Relaxed structures from a DFT study of a Si vacancy near the interface of HfO2 on Si(001)

They can include metastable forms and reference structures, such as a clean host or a free molecule. Learned potentials proposed many of the starting structures, and made any amorphous part.

A periodic cell (H4Hf39O90Si103), relaxed in r2SCAN:
236
Lattice="10.8885 0 0 0 10.8885 0 -0.3885 -0.5417 31.6355" pbc="T T T"
O 1.332 9.342 0.149
O 1.215 4.163 0.274
Si 7.653 8.382 0.373
Si 0.167 10.477 0.392
Si 5.373 10.713 0.422
Si 2.418 3.073 0.534
Si 10.879 5.191 0.647
Si 7.455 3.173 0.723
Si 5.839 4.966 0.714
Si 2.396 8.217 0.682
Si 1.245 1.311 1.66
Si 9.333 9.481 1.692
Si 6.553 1.332 1.84
Si 9.313 4.018 1.91
Si 3.992 4.094 1.928
Si 6.716 6.79 1.879
Si 3.938 9.505 1.863
Si 1.142 6.752 1.971
Si 8.025 -0.021 3.12
Si 10.725 2.586 3.122
Si 2.562 0.021 3.166
Si 5.307 8.134 3.199
Si 10.629 8.162 3.207
Si 5.241 2.648 3.288
Si 2.596 5.439 3.259
Si 8.067 5.466 3.286
Si 1.185 3.998 4.489
Si 1.16 9.54 4.516
Si 6.675 9.514 4.535
Si 3.893 1.306 4.631
Si 9.368 1.3 4.55
Si 6.656 4.052 4.575
Si 3.939 6.82 4.578
Si 9.383 6.81 4.657
Si 5.292 -0.063 5.944
Si 10.717 -0.022 5.95
Si 2.527 2.711 5.929
Si 8.034 2.691 5.932
Si 5.272 5.421 5.919
Si 10.782 5.389 5.902
Si 2.532 8.159 5.884
Si 7.98 8.159 5.97
Si 1.375 6.626 7.238
Si 1.188 1.369 7.309
Si 6.617 1.358 7.29
Si 9.419 4.063 7.287
Si 3.766 4.213 7.25
Si 6.605 6.776 7.306
Si 3.901 9.457 7.289
Si 9.395 9.467 7.317
Si 2.558 -0.028 8.62
Si 5.181 2.787 8.637
Si 8.022 5.422 8.614
Si -0.063 8.022 8.638
Si 7.996 -0.034 8.69
Si -0.007 2.857 8.695
Si 5.095 7.961 8.682
Si 3.885 1.338 10
Si 9.433 1.41 9.988
Si 6.646 4.083 9.969
Si 9.385 6.742 10.014
Si 6.537 9.413 9.992
Si 1.224 9.477 9.981
Si 1.461 4.306 10.101
Si 3.65 6.479 10.072
Si -0.126 -0.01 11.319
Si 8.026 2.744 11.327
Si 7.944 8.077 11.337
Si 5.227 -0.051 11.355
Si 2.575 2.696 11.419
Si -0.132 5.43 11.429
Si 5.267 5.356 11.388
Si 2.533 8.101 11.376
Si 6.59 1.41 12.607
Si 9.346 9.495 12.566
Si 1.194 1.323 12.781
Si 3.966 3.996 12.784
Si 9.378 4.049 12.778
Si 6.61 6.723 12.785
Si 1.217 6.79 12.787
Si 3.887 9.46 12.765
Si 7.987 0.036 13.802
Si 10.662 8.171 13.983
Si 2.65 5.404 14.112
Si 5.221 8.076 14.137
Si 2.546 -0.043 14.173
Si -0.126 2.716 14.165
Si 5.301 2.661 14.16
Si 7.995 5.362 14.185
Si 6.683 9.588 15.149
Si 9.238 1.311 15.296
Si 9.45 6.762 15.412
Si 1.12 9.429 15.436
Si 1.307 4.08 15.522
Si 3.962 1.28 15.565
Si 6.615 4.014 15.614
Si 3.925 6.721 15.645
Si 8.107 8.339 16.439
Si 10.326 10.602 16.561
Si 0.328 5.861 16.713
Si 1.977 7.617 16.655
Si 5.554 -0.026 16.753
Si 7.692 2.282 16.796
Si 2.912 2.951 16.89
Si 5.148 5.198 17.104
O 9.18 9.481 17.201
O 6.638 1.098 17.328
O 6.967 7.652 17.331
O 4.035 4.009 17.559
O 10.578 0.432 18.023
H 8.4 2.807 17.988
O 5.005 9.882 17.968
H 2.15 8.043 18.062
O -0.021 5.419 18.227
O 2.357 2.316 18.291
O 5.733 5.748 18.534
Hf 5.966 8.001 19.037
Hf 9.222 10.231 19.308
O 7.71 8.984 19.405
Hf 0.989 1.398 19.461
O 1.665 10.294 19.538
O 3.899 7.887 19.575
Hf 3.669 9.998 19.704
O 10.572 2.842 19.784
O 8.572 6.152 19.844
O 8.08 0.9 19.881
O 4.326 1.058 19.931
O 5.969 3.012 20.028
Hf 10.109 4.861 19.97
Hf 3.937 3.166 20.204
O 10.108 8.744 20.303
Hf 6.823 4.955 20.441
O 2.476 4.556 20.48
O 5.481 9.722 20.622
O 8.499 3.777 20.654
O 6.511 7.127 20.747
O 10.481 0.379 20.783
Hf 6.243 0.891 20.773
O 2.081 1.968 21.069
O 4.81 5.059 21.05
Hf 3.331 6.616 21.135
Hf 8.377 7.85 21.169
Hf 9.204 2.011 21.381
O 0.345 5.282 21.542
Hf 0.853 9.582 21.477
O 1.516 7.649 21.576
O 2.945 10.071 21.634
O 7.617 9.906 21.884
O 7.304 1.944 22.181
O 4.044 2.881 22.238
Hf 1.659 3.812 22.282
O 4.414 7.669 22.327
O 9.137 6.354 22.413
O 6.898 4.947 22.491
O 5.24 0.471 22.644
O -0.228 2.83 22.558
Hf 3.195 0.871 22.743
O 10.182 8.743 22.849
Hf 5.694 9.115 22.752
O 3.032 5.437 22.93
Hf 0.159 6.771 22.999
Hf 5.016 4.533 23.22
O 7.414 7.97 23.242
O 1.071 -0.241 23.263
O 9.219 0.777 23.396
O 2.037 2.264 23.682
Hf 8.618 9.763 23.714
Hf 7.835 6.015 24.014
Hf 0.206 1.485 24.09
Hf 6.785 1.495 24.093
O 0.863 5.047 24.058
O 1.638 7.737 24.343
O 5.989 3.255 24.4
O 6.673 10.362 24.434
O 3.303 -0.245 24.492
O 5.727 6 24.51
O 9.935 6.664 24.837
O 4.967 8.596 24.752
Hf 2.619 5.999 24.947
O 3.666 4.247 25.09
O 8.548 4.427 25.21
Hf 1.661 9.584 25.265
O 0.252 2.868 25.541
O 5.131 1.345 25.591
O 8.869 9.625 25.703
O 0.729 0.408 25.797
O 8 1.523 25.762
Hf 10.518 4.811 25.766
O 7.653 7.051 25.839
Hf 4.79 10.282 25.892
Hf 5.677 7.262 26.096
Hf 4.385 3.002 26.407
O 1.413 5.667 26.544
O 3.663 6.839 26.487
Hf 9.412 7.779 26.569
O 0.354 8.713 26.731
Hf 7.802 3.297 26.845
O 3.06 9.494 26.785
O 5.943 4.198 26.893
O 6.235 9.206 27.047
Hf 8.016 -0.126 27.307
O 2.511 2.703 27.343
Hf 0.485 1.834 27.362
O 9.778 3.39 27.357
O 9.895 6 27.509
O 4.5 0.333 27.937
O 9.825 0.503 27.864
O 7.102 1.71 28.015
Hf 2.336 6.676 28.116
O 6.122 6.741 28.111
O 8.9 8.906 28.213
O 1.44 0.228 28.552
O 7.83 4.333 28.741
O 3.679 5.298 28.678
Hf -0.064 9.727 28.688
O 4.738 2.96 28.76
Hf 3.131 9.938 28.804
Hf 5.861 4.897 28.878
Hf 10.093 4.634 29.02
O 1.649 8.47 28.999
O 0.534 2.983 29.095
O 6.944 -0.433 29.186
Hf 2.51 3.63 29.156
O 1.203 5.376 29.18
O 4.393 8.458 29.247
Hf 6.376 8.488 29.175
Hf 5.642 1.175 29.276
O 7.507 7.364 30.481
O 10.211 10.241 30.514
O 4.444 -0.019 30.649
O 2.79 2.433 30.736
O 5.363 4.863 30.795
H 7.274 2.289 30.879
O 9.779 5.123 30.915
H 2.657 6.986 31.167
O 6.099 9.018 31.574

A periodic cell (H4Hf39O90Si103), relaxed in r2SCAN:
236
Lattice="10.8885 0 0 0 10.8885 0 -0.3885 -0.5417 31.6355" pbc="T T T"
O 1.334 9.351 0.152
O 1.204 4.157 0.291
Si 7.642 8.381 0.385
Si 0.164 10.481 0.395
Si 5.366 10.71 0.431
Si 2.411 3.072 0.551
Si 7.455 3.18 0.722
Si 5.83 4.968 0.716
Si 10.871 5.19 0.661
Si 2.391 8.213 0.677
Si 1.239 1.308 1.678
Si 9.331 9.487 1.689
Si 6.553 1.339 1.835
Si 9.302 4.025 1.929
Si 3.988 4.099 1.935
Si 6.688 6.791 1.888
Si 3.931 9.487 1.868
Si 1.139 6.756 1.975
Si 8.021 -0.018 3.115
Si 10.726 2.598 3.142
Si 2.558 -0.002 3.167
Si 5.285 8.122 3.229
Si 10.63 8.176 3.202
Si 5.247 2.654 3.284
Si 2.594 5.446 3.265
Si 8.037 5.474 3.291
Si 1.196 4.014 4.51
Si 1.163 9.532 4.541
Si 6.67 9.515 4.532
Si 3.908 1.284 4.597
Si 9.36 1.303 4.551
Si 6.638 4.063 4.598
Si 3.916 6.805 4.626
Si 9.358 6.833 4.627
Si 5.306 -0.054 5.938
Si 2.558 2.665 5.886
Si 8.027 2.687 5.932
Si 10.735 5.426 5.861
Si 2.523 8.16 5.933
Si 10.704 -0.017 5.953
Si 5.262 5.417 5.968
Si 7.981 8.179 5.965
Si 6.651 1.331 7.311
Si 1.202 1.379 7.282
Si 3.873 4.021 7.284
Si 9.415 4.086 7.253
Si 1.176 6.741 7.276
Si 6.628 6.793 7.309
Si 3.911 9.492 7.293
Si 9.359 9.509 7.339
Si 2.549 -0.008 8.627
Si 0.139 3.019 8.613
Si 2.263 5.125 8.611
Si 8.031 5.42 8.617
Si 8.063 0.043 8.702
Si 5.255 2.689 8.665
Si 5.186 8.063 8.668
Si 10.719 8.102 8.668
Si 3.789 1.413 10.031
Si 9.545 1.527 9.968
Si 6.659 4.077 9.974
Si 3.763 6.6 9.985
Si 9.445 6.654 10.041
Si 1.213 9.496 9.987
Si 6.597 9.485 10.002
Si -0.114 0.026 11.321
Si 8.058 2.76 11.33
Si 2.545 8.1 11.345
Si 5.195 -0.013 11.385
Si 5.258 5.371 11.357
Si 7.968 8.053 11.36
Si 2.395 2.791 11.453
Si -0.046 5.255 11.455
Si 6.6 1.425 12.601
Si 9.359 9.503 12.556
Si 3.917 4.018 12.741
Si 1.246 6.736 12.74
Si 1.19 1.318 12.825
Si 9.372 4.048 12.823
Si 6.599 6.711 12.783
Si 3.872 9.457 12.767
Si 7.983 0.03 13.807
Si 10.675 8.142 13.944
Si 5.28 2.672 14.13
Si 2.659 5.411 14.133
Si 5.213 8.072 14.142
Si 2.547 -0.06 14.197
Si -0.144 2.699 14.207
Si 7.974 5.366 14.208
Si 6.674 9.585 15.15
Si 9.219 1.3 15.322
Si 9.454 6.764 15.4
Si 1.11 9.401 15.428
Si 1.304 4.078 15.529
Si 3.964 1.286 15.559
Si 6.585 4.01 15.614
Si 3.924 6.726 15.667
Si 8.101 8.334 16.439
Si 10.317 10.584 16.565
Si 0.324 5.858 16.718
Si 1.971 7.611 16.673
Si 5.545 -0.03 16.758
Si 7.667 2.278 16.805
Si 2.908 2.948 16.897
Si 5.138 5.191 17.12
O 9.169 9.469 17.209
O 6.622 1.093 17.347
O 6.969 7.638 17.333
O 4.025 4.003 17.584
O 10.582 0.408 18.028
H 8.363 2.826 17.995
O 4.993 9.874 17.966
H 2.13 8.05 18.078
O -0.039 5.412 18.228
O 2.347 2.298 18.288
O 5.733 5.741 18.546
Hf 5.965 7.989 19.041
Hf 9.218 10.22 19.315
O 7.706 8.972 19.41
Hf 0.985 1.386 19.466
O 1.663 10.283 19.548
O 3.899 7.878 19.581
Hf 3.667 9.989 19.709
O 10.566 2.831 19.786
O 8.077 0.89 19.885
O 4.321 1.051 19.934
O 8.566 6.142 19.853
O 5.966 3.004 20.035
Hf 10.104 4.85 19.974
Hf 3.932 3.159 20.208
O 10.105 8.734 20.311
Hf 6.82 4.947 20.448
O 2.472 4.548 20.485
O 5.48 9.716 20.625
O 8.496 3.767 20.662
O 10.477 0.369 20.79
Hf 6.239 0.887 20.776
O 6.507 7.12 20.754
O 2.078 1.961 21.072
O 4.806 5.051 21.057
Hf 3.329 6.609 21.141
Hf 8.373 7.841 21.177
Hf 9.201 2.001 21.387
O 0.34 5.273 21.547
Hf 0.851 9.573 21.484
O 1.514 7.639 21.582
O 2.944 10.063 21.64
O 7.619 9.893 21.888
O 7.302 1.934 22.186
O 4.04 2.873 22.243
Hf 1.655 3.804 22.287
O 4.411 7.663 22.334
O 9.133 6.346 22.422
O 6.894 4.94 22.498
O 5.237 0.463 22.647
O -0.231 2.821 22.563
Hf 3.193 0.863 22.748
Hf 5.692 9.108 22.756
O 3.028 5.428 22.937
O 10.181 8.734 22.859
Hf 0.156 6.762 23.005
Hf 5.012 4.524 23.226
O 7.41 7.961 23.25
O 1.069 -0.249 23.269
O 9.216 0.769 23.402
O 2.034 2.256 23.686
Hf 8.616 9.754 23.72
Hf 7.831 6.006 24.022
Hf 0.204 1.478 24.096
Hf 6.783 1.487 24.099
O 0.859 5.039 24.065
O 1.636 7.729 24.349
O 5.987 3.247 24.405
O 6.671 10.354 24.436
O 3.3 -0.252 24.498
O 5.722 5.992 24.518
O 9.932 6.656 24.845
O 4.965 8.59 24.757
Hf 2.616 5.991 24.953
O 3.663 4.238 25.097
O 8.545 4.418 25.218
Hf 1.658 9.577 25.27
O 0.248 2.86 25.547
O 5.129 1.337 25.597
O 8.864 9.616 25.71
O 0.727 0.4 25.802
O 7.996 1.514 25.769
Hf 10.514 4.804 25.774
O 7.649 7.043 25.847
Hf 4.785 10.275 25.899
Hf 5.673 7.256 26.101
Hf 4.38 2.993 26.416
O 3.659 6.832 26.493
O 1.409 5.659 26.551
Hf 9.409 7.771 26.576
O 0.35 8.707 26.736
O 3.056 9.488 26.791
Hf 7.799 3.288 26.853
O 5.939 4.187 26.899
O 6.232 9.2 27.054
Hf 8.012 -0.134 27.315
Hf 0.482 1.827 27.369
O 2.507 2.695 27.351
O 9.776 3.383 27.365
O 9.893 5.992 27.518
O 4.498 0.326 27.945
O 9.822 0.496 27.869
O 7.099 1.701 28.022
Hf 2.332 6.668 28.121
O 6.118 6.734 28.117
O 8.898 8.898 28.221
O 1.438 0.222 28.556
O 7.826 4.326 28.748
O 3.675 5.289 28.68
Hf -0.067 9.722 28.693
O 4.734 2.951 28.77
Hf 3.127 9.931 28.812
Hf 5.857 4.89 28.883
Hf 10.09 4.626 29.029
O 1.645 8.463 29.004
O 0.531 2.975 29.103
O 6.94 -0.442 29.195
Hf 2.506 3.622 29.165
O 1.2 5.369 29.188
Hf 6.371 8.48 29.183
Hf 5.638 1.167 29.284
O 4.388 8.449 29.254
O 7.494 7.355 30.495
O 10.211 10.247 30.516
O 4.433 -0.027 30.655
O 2.781 2.433 30.751
O 5.352 4.863 30.797
H 7.285 2.304 30.878
O 9.775 5.116 30.925
H 2.642 6.981 31.158
O 6.095 9.02 31.583

A periodic cell (H4Hf39O90Si103), relaxed in r2SCAN:
236
Lattice="10.8885 0 0 0 10.8885 0 -0.3885 -0.5417 31.6355" pbc="T T T"
O 1.358 9.364 0.182
O 1.156 4.122 0.32
Si 7.649 8.391 0.414
Si 0.177 10.483 0.419
Si 5.37 10.722 0.458
Si 2.403 3.083 0.574
Si 5.858 4.988 0.749
Si 10.851 5.188 0.681
Si 2.408 8.225 0.715
Si 7.461 3.186 0.772
Si 1.242 1.32 1.714
Si 9.344 9.48 1.719
Si 6.537 1.353 1.877
Si 3.983 4.134 1.939
Si 3.943 9.5 1.917
Si 9.287 4.043 1.999
Si 1.147 6.745 1.981
Si 6.736 6.796 1.954
Si 8.022 -0.013 3.125
Si 2.559 0.019 3.208
Si 10.734 2.62 3.186
Si 10.638 8.139 3.225
Si 5.216 2.69 3.309
Si 2.592 5.451 3.301
Si 5.295 8.112 3.268
Si 8.054 5.475 3.419
Si 1.157 9.514 4.536
Si 6.689 9.512 4.542
Si 3.885 1.341 4.648
Si 9.348 1.315 4.558
Si 1.207 4.03 4.58
Si 6.558 4.08 4.688
Si 3.911 6.801 4.673
Si 9.465 6.799 4.754
Si 10.675 -0.066 5.918
Si 5.326 -0.006 5.908
Si 8.02 2.717 5.935
Si 2.498 2.674 5.998
Si 7.986 8.143 5.969
Si 2.552 8.203 5.954
Si 0.028 5.436 6.089
Si 5.114 5.386 6.126
Si 1.131 1.281 7.279
Si 6.651 1.352 7.293
Si 9.412 4.067 7.287
Si 6.604 6.784 7.308
Si 9.352 9.484 7.321
Si 3.95 9.556 7.257
Si 1.464 6.826 7.528
Si 3.647 4.013 7.56
Si 2.555 -0.023 8.617
Si 10.725 2.671 8.643
Si 8.017 5.426 8.606
Si 5.249 8.17 8.629
Si 7.992 -0.027 8.688
Si 5.242 2.671 8.691
Si 10.753 8.139 8.691
Si 3.699 6.831 9.741
Si 1.418 3.981 9.762
Si 3.912 1.268 10.033
Si 9.343 1.368 10.01
Si 6.623 4.104 9.954
Si 9.397 6.728 9.999
Si 6.623 9.472 10.016
Si 1.192 9.552 10.01
Si -0.001 5.361 11.224
Si 5.137 5.438 11.192
Si 10.726 0.02 11.344
Si 8.001 2.778 11.324
Si 7.962 8.055 11.333
Si 2.559 8.167 11.313
Si 5.261 -0.07 11.389
Si 2.544 2.645 11.351
Si 6.592 1.432 12.613
Si 9.344 9.48 12.567
Si 3.92 4.037 12.655
Si 9.444 4.071 12.684
Si 6.544 6.71 12.69
Si 1.26 6.754 12.657
Si 1.188 1.323 12.778
Si 3.889 9.469 12.769
Si 7.988 0.037 13.797
Si 10.695 8.124 13.906
Si -0.124 2.732 14.136
Si 5.264 2.711 14.088
Si 2.646 5.404 14.056
Si 7.994 5.367 14.082
Si 5.216 8.062 14.112
Si 2.541 -0.041 14.164
Si 6.671 9.583 15.126
Si 9.251 1.318 15.277
Si 9.446 6.76 15.346
Si 1.117 9.398 15.391
Si 3.96 1.307 15.529
Si 6.612 4.027 15.543
Si 1.313 4.089 15.489
Si 3.918 6.708 15.612
Si 8.111 8.339 16.402
Si 10.332 10.591 16.533
Si 1.972 7.601 16.632
Si 5.548 -0.016 16.723
Si 7.682 2.293 16.746
Si 0.314 5.855 16.676
Si 2.917 2.959 16.869
Si 5.159 5.2 17.073
O 9.179 9.478 17.174
O 6.637 1.108 17.288
O 6.991 7.648 17.317
O 4.052 4.006 17.534
H 8.366 2.846 17.942
O 5.003 9.898 17.948
O 10.6 0.411 17.999
H 2.153 8.029 18.038
O -0.045 5.41 18.19
O 2.357 2.326 18.273
O 5.742 5.748 18.508
Hf 5.977 7.997 19.016
Hf 9.231 10.226 19.288
Hf 0.999 1.394 19.445
O 7.715 8.984 19.399
O 1.675 10.292 19.534
O 3.909 7.887 19.567
Hf 3.68 9.998 19.694
O 10.577 2.835 19.77
O 8.584 6.152 19.849
O 8.085 0.891 19.868
O 4.331 1.061 19.926
Hf 10.118 4.857 19.949
O 5.974 3.012 20.028
Hf 3.941 3.167 20.198
O 10.11 8.745 20.3
Hf 6.829 4.955 20.432
O 2.478 4.56 20.475
O 8.507 3.776 20.64
O 5.487 9.725 20.616
O 6.515 7.124 20.727
O 10.487 0.377 20.768
Hf 6.249 0.89 20.768
O 4.813 5.061 21.042
O 2.084 1.969 21.058
Hf 3.338 6.619 21.13
Hf 8.378 7.85 21.164
Hf 9.212 2.009 21.366
O 0.34 5.279 21.535
Hf 0.858 9.583 21.472
O 1.52 7.648 21.577
O 2.952 10.072 21.629
O 7.615 9.906 21.889
O 7.316 1.94 22.174
O 4.043 2.885 22.233
Hf 1.66 3.812 22.275
O 4.423 7.668 22.323
O 9.138 6.361 22.421
O 6.901 4.954 22.484
O 5.245 0.476 22.641
O -0.226 2.823 22.552
Hf 3.198 0.871 22.739
Hf 5.695 9.12 22.753
O 3.035 5.437 22.93
O 10.187 8.745 22.853
Hf 0.161 6.769 22.998
Hf 5.021 4.532 23.215
O 7.41 7.968 23.241
O 1.078 -0.239 23.258
O 9.221 0.771 23.403
O 2.038 2.264 23.676
Hf 8.62 9.757 23.717
Hf 7.836 6.015 24.017
Hf 0.209 1.483 24.088
Hf 6.793 1.495 24.088
O 0.862 5.044 24.059
O 1.642 7.732 24.349
O 6.001 3.254 24.388
O 6.668 10.362 24.439
O 3.309 -0.249 24.491
O 5.728 5.994 24.517
O 9.938 6.661 24.843
O 4.969 8.59 24.759
Hf 2.619 5.991 24.95
O 3.668 4.237 25.091
O 8.545 4.425 25.218
Hf 1.667 9.581 25.268
O 0.253 2.863 25.546
O 5.131 1.349 25.594
O 8.865 9.619 25.709
O 0.734 0.404 25.797
O 7.995 1.518 25.77
Hf 10.515 4.806 25.772
O 7.653 7.05 25.844
Hf 4.799 10.282 25.892
Hf 5.677 7.258 26.104
Hf 4.377 2.997 26.417
O 3.662 6.826 26.498
O 1.413 5.654 26.55
Hf 9.416 7.775 26.575
O 0.356 8.713 26.737
O 3.067 9.49 26.788
Hf 7.796 3.291 26.853
O 5.934 4.184 26.909
O 6.236 9.203 27.056
Hf 8.016 -0.132 27.317
Hf 0.483 1.828 27.367
O 2.513 2.696 27.359
O 9.775 3.383 27.364
O 9.896 5.994 27.519
O 4.503 0.332 27.948
O 9.828 0.495 27.873
O 7.103 1.702 28.028
Hf 2.329 6.661 28.123
O 6.123 6.734 28.124
O 8.904 8.898 28.224
O 1.442 0.22 28.558
O 7.828 4.328 28.75
O 3.676 5.293 28.704
Hf -0.063 9.722 28.702
O 4.739 2.957 28.804
Hf 3.133 9.929 28.804
Hf 5.858 4.891 28.901
Hf 10.085 4.623 29.033
O 1.653 8.459 29.003
O 0.53 2.975 29.102
O 6.949 -0.443 29.2
Hf 2.505 3.621 29.174
O 1.197 5.367 29.196
Hf 6.384 8.48 29.191
Hf 5.643 1.165 29.291
O 4.404 8.465 29.27
O 7.496 7.369 30.521
O 10.227 10.236 30.535
O 4.45 -0.015 30.678
O 2.764 2.447 30.769
O 5.403 4.899 30.83
H 7.312 2.308 30.934
O 9.761 5.093 30.935
H 2.679 7.01 31.195
O 6.104 9.032 31.623

A periodic cell (H4Hf39O90Si103, charge +1, net moment 1 μB), relaxed in r2SCAN:
236
Lattice="10.8885 0 0 0 10.8885 0 -0.3885 -0.5417 31.6355" pbc="T T T"
O 6.57 9.633 0.034
O 1.406 9.396 0.162
O 1.219 4.164 0.306
Si 7.692 8.42 0.403
Si 0.207 10.493 0.4
Si 5.471 10.793 0.502
Si 2.434 3.086 0.553
Si 5.892 4.984 0.73
Si 0.007 5.212 0.652
Si 2.468 8.27 0.695
Si 7.516 3.199 0.77
Si 1.268 1.331 1.697
Si 9.39 9.492 1.72
Si 6.624 1.385 1.931
Si 4.026 4.121 1.923
Si 1.198 6.779 1.948
Si 6.753 6.817 1.91
Si 3.995 9.562 1.9
Si 9.35 4.058 1.968
Si 8.09 -0.001 3.151
Si 2.596 0.055 3.205
Si 10.77 2.622 3.168
Si 5.335 8.155 3.232
Si 10.696 8.165 3.213
Si 5.26 2.704 3.317
Si 2.634 5.465 3.259
Si 8.099 5.5 3.337
Si 1.243 4.04 4.531
Si 1.202 9.544 4.538
Si 6.718 9.538 4.542
Si 9.411 1.323 4.576
Si 6.662 4.092 4.614
Si 3.959 6.831 4.609
Si 3.917 1.375 4.667
Si 9.457 6.835 4.687
Si 5.33 -0.013 5.925
Si 10.754 -0.022 5.949
Si 8.042 2.708 5.928
Si 2.587 8.185 5.934
Si 2.545 2.76 6.014
Si -0.057 5.388 5.973
Si 5.294 5.472 5.985
Si 8.041 8.188 5.96
Si 1.201 1.346 7.313
Si 6.666 1.355 7.293
Si 9.402 4.061 7.288
Si 1.268 6.809 7.311
Si 6.686 6.824 7.3
Si 3.957 9.531 7.278
Si 9.4 9.517 7.323
Si 3.939 4.125 7.354
Si 2.582 -0.016 8.627
Si 8.041 5.434 8.62
Si 5.279 8.142 8.631
Si 8.003 -0.028 8.703
Si 5.281 2.719 8.703
Si 10.722 2.69 8.658
Si 10.762 8.116 8.705
Si 3.916 6.742 9.899
Si 3.902 1.322 10.023
Si 9.371 1.345 10.026
Si 1.159 3.995 10.049
Si 6.692 4.09 9.989
Si 9.373 6.751 10.035
Si 1.239 9.517 10
Si 6.611 9.484 10.031
Si -0.123 -0.01 11.345
Si 5.264 5.388 11.317
Si 2.567 8.092 11.306
Si 5.237 -0.048 11.384
Si 2.552 2.673 11.395
Si 8.03 2.742 11.356
Si 10.742 5.4 11.399
Si 7.95 8.081 11.362
Si 6.587 1.419 12.628
Si 9.359 9.487 12.585
Si 3.939 4.032 12.715
Si 1.254 6.757 12.715
Si 1.195 1.315 12.796
Si 9.374 4.048 12.793
Si 6.598 6.721 12.775
Si 3.887 9.447 12.756
Si 7.989 0.034 13.809
Si 10.695 8.136 13.947
Si 5.271 2.688 14.125
Si 2.649 5.403 14.092
Si 5.212 8.067 14.133
Si 2.543 -0.062 14.172
Si -0.124 2.715 14.169
Si 7.978 5.356 14.183
Si 6.675 9.58 15.141
Si 9.237 1.311 15.3
Si 9.456 6.756 15.387
Si 1.117 9.405 15.424
Si 3.958 1.286 15.542
Si 1.309 4.08 15.508
Si 6.591 4.013 15.6
Si 3.916 6.712 15.637
Si 8.102 8.328 16.425
Si 10.32 10.587 16.55
Si 5.543 -0.029 16.739
Si 0.322 5.851 16.702
Si 1.971 7.602 16.655
Si 7.675 2.28 16.785
Si 2.902 2.942 16.879
Si 5.133 5.189 17.099
O 9.172 9.469 17.183
O 6.629 1.092 17.311
O 6.967 7.634 17.317
O 4.022 3.999 17.547
O 4.984 9.879 17.945
O 10.575 0.413 18.009
H 8.371 2.824 17.977
H 2.148 8.028 18.06
O -0.04 5.399 18.207
O 2.335 2.297 18.267
O 5.718 5.743 18.524
Hf 5.956 7.987 19.027
Hf 9.213 10.218 19.295
O 7.698 8.974 19.392
Hf 0.979 1.384 19.454
O 1.65 10.277 19.527
O 3.887 7.872 19.561
Hf 3.653 9.984 19.693
O 10.558 2.826 19.771
O 8.558 6.141 19.833
O 8.068 0.885 19.864
O 4.315 1.044 19.92
O 5.958 3.003 20.01
Hf 10.092 4.846 19.955
Hf 3.929 3.152 20.204
O 10.095 8.729 20.288
Hf 6.809 4.942 20.433
O 2.461 4.539 20.471
O 8.486 3.765 20.642
O 5.466 9.703 20.604
O 6.498 7.118 20.737
O 10.468 0.364 20.772
Hf 6.232 0.869 20.759
O 4.795 5.044 21.042
O 2.072 1.954 21.058
Hf 3.313 6.598 21.121
Hf 8.367 7.837 21.159
Hf 9.188 1.998 21.367
O 0.325 5.267 21.529
Hf 0.837 9.564 21.464
O 1.498 7.632 21.567
O 2.928 10.06 21.623
O 7.592 9.898 21.877
O 7.287 1.932 22.16
O 4.041 2.86 22.234
Hf 1.637 3.797 22.271
O 4.394 7.653 22.312
O 9.114 6.339 22.404
O -0.245 2.812 22.547
O 6.881 4.941 22.48
O 5.228 0.451 22.631
Hf 3.186 0.858 22.732
Hf 5.674 9.094 22.738
O 10.154 8.726 22.833
O 3.016 5.416 22.921
Hf 0.136 6.753 22.988
Hf 5.005 4.515 23.215
O 7.395 7.961 23.238
O 1.046 -0.273 23.263
O 9.195 0.764 23.385
O 2.017 2.243 23.667
Hf 8.598 9.748 23.704
O 0.839 5.028 24.044
Hf 7.808 6.006 24.006
Hf 0.187 1.466 24.078
Hf 6.772 1.489 24.073
O 1.616 7.711 24.334
O 6.012 3.257 24.39
O 6.643 10.354 24.441
O 3.285 -0.263 24.479
O 5.697 5.99 24.502
O 4.948 8.574 24.739
O 9.909 6.651 24.827
Hf 2.6 5.969 24.931
O 3.648 4.214 25.08
O 8.523 4.416 25.19
Hf 1.635 9.567 25.231
O 0.224 2.847 25.53
O 5.103 1.348 25.563
O 7.982 1.512 25.747
Hf 10.485 4.788 25.75
O 8.847 9.608 25.692
O 0.713 0.39 25.789
O 7.621 7.026 25.847
Hf 4.797 10.275 25.855
Hf 5.644 7.246 26.096
Hf 4.347 2.981 26.417
O 1.384 5.617 26.523
O 3.63 6.801 26.49
Hf 9.387 7.762 26.557
O 0.332 8.698 26.721
O 3.058 9.447 26.746
Hf 7.758 3.296 26.821
O 5.897 4.2 26.887
O 6.211 9.198 27.037
Hf 7.993 -0.118 27.283
O 2.473 2.688 27.345
O 9.739 3.37 27.343
Hf 0.452 1.819 27.351
O 9.877 5.981 27.5
O 4.466 0.336 27.918
O 9.805 0.479 27.862
O 7.084 1.72 27.995
Hf 2.26 6.622 28.09
O 6.06 6.753 28.131
O 8.875 8.883 28.21
O 1.414 0.202 28.539
O 7.796 4.343 28.725
O 3.629 5.294 28.712
Hf -0.096 9.706 28.68
Hf 3.091 9.898 28.706
O 4.702 2.962 28.761
Hf 5.818 4.896 28.872
Hf 10.035 4.607 29.01
O 1.636 8.427 28.968
O 0.489 2.956 29.094
O 6.948 -0.42 29.157
Hf 2.465 3.608 29.16
O 1.149 5.343 29.181
Hf 6.403 8.505 29.17
Hf 5.614 1.169 29.257
O 4.444 8.595 29.36
O 7.518 7.401 30.511
O 10.221 10.222 30.526
O 2.764 2.426 30.742
O 4.597 0.144 30.779
O 5.405 4.869 30.812
H 7.36 2.291 30.944
O 9.764 5.093 30.925
H 2.748 7.053 31.184
